Relaxed structures from a DFT study of Ti6O (P-31c)

They can include metastable forms and reference structures, such as a clean host or a free molecule. Learned potentials proposed many of the starting structures, and made any amorphous part.

A crystal (Ti6O), relaxed in rev-vdW-DF2:
{"group": "P-31c", "cell": {"a": 5.081, "c": 9.425}, "sites": [["O", "2d", "1/3", "2/3", 0.75], ["Ti", "12i", 0.0037, 0.3356, 0.8809]]}

A crystal (Ti6O), relaxed in rev-vdW-DF2:
{"group": "P-31m", "cell": {"a": 5.078, "c": 4.721}, "sites": [["O", "1a", 0, 0, 0], ["Ti", "6k", 0, 0.3317, 0.2604]]}
